Relaxed crystal structures

Pb3TiO5 (P21), relaxed in r2SCAN+rVV10:
{"group": "P2_1", "cell": {"a": 5.37, "b": 10.395, "c": 5.565, "beta": 93.23}, "sites": [["Pb", "2a", 0.0109, 0, 0.0094], ["Pb", "2a", 0.0121, 0.2675, 0.5056], ["Pb", "2a", 0.4754, 0.5183, 0.5375], ["Ti", "2a", 0.4819, 0.2736, 0.0383], ["O", "2a", 0.133, 0.9603, 0.4059], ["O", "2a", 0.184, 0.8063, 0.9171], ["O", "2a", 0.3313, 0.3582, 0.7812], ["O", "2a", 0.3339, 0.3421, 0.2962], ["O", "2a", 0.4162, 0.104, 0.0264]]}

Pb3TiO5 (Pmm2), relaxed in r2SCAN+rVV10:
{"group": "Pmm2", "cell": {"a": 3.803, "b": 8.118, "c": 4.645}, "sites": [["Pb", "1a", 0, 0, 0], ["Pb", "2h", 0.5, 0.2635, 0.4911], ["Ti", "1b", 0, 0.5, 0.9152], ["O", "1b", 0, 0.5, 0.2887], ["O", "1c", 0.5, 0, 0.7312], ["O", "1d", 0.5, 0.5, 0.7959], ["O", "2g", 0, 0.2695, 0.7918]]}

Pb5ZrTi4O15 (Cmm2), relaxed in r2SCAN+rVV10:
{"group": "Cmm2", "cell": {"a": 5.54, "b": 27.709, "c": 4.25}, "sites": [["Pb", "2a", 0, 0, 0], ["Pb", "4e", 0, 0.2004, -0.0058], ["Pb", "4e", 0, 0.3969, 0.9962], ["Zr", "2b", 0, 0.5, 0.4441], ["Ti", "4e", 0, 0.1025, 0.454], ["Ti", "4e", 0, 0.299, 0.4522], ["O", "2b", 0, 0.5, 0.9099], ["O", "4c", 0.25, 0.25, 0.3654], ["O", "4e", 0, 0.1032, 0.8677], ["O", "4e", 0, 0.2997, 0.8662], ["O", "8f", 0.2398, 0.053, 0.3662], ["O", "8f", 0.2481, 0.3484, 0.3624]]}

Mg2Ti3O8 (P63mc), relaxed in r2SCAN+rVV10:
{"group": "P6_3mc", "cell": {"a": 5.907, "c": 9.287}, "sites": [["Mg", "2b", "1/3", "2/3", 0], ["Mg", "2b", "1/3", "2/3", 0.3922], ["Ti", "6c", 0.1628, 0.8372, 0.6719], ["O", "2a", 0, 0, 0.0633], ["O", "2b", "1/3", "2/3", 0.7853], ["O", "6c", 0.1635, 0.8365, 0.2712], ["O", "6c", 0.4811, 0.5189, 0.5492]]}

Mg2Ti3O8 (P31c), relaxed in r2SCAN+rVV10:
{"group": "P31c", "cell": {"a": 5.91, "c": 9.315}, "sites": [["Mg", "2b", "1/3", "2/3", 0], ["Mg", "2b", "1/3", "2/3", 0.3948], ["Ti", "6c", 0.1819, 0.8565, 0.6742], ["O", "2a", 0, 0, 0.0666], ["O", "2b", "1/3", "2/3", 0.7862], ["O", "6c", 0.1603, 0.8326, 0.2738], ["O", "6c", 0.4853, 0.522, 0.5508]]}

Bi12TiO20 (I23), relaxed in r2SCAN+rVV10:
{"group": "I23", "cell": {"a": 10.138}, "sites": [["Bi", "24f", 0.0148, 0.1759, 0.3195], ["Ti", "2a", 0, 0, 0], ["O", "8c", 0.1933, 0.1933, 0.1933], ["O", "8c", 0.3961, 0.3961, 0.3961], ["O", "24f", 0.0126, 0.3665, 0.7512]]}
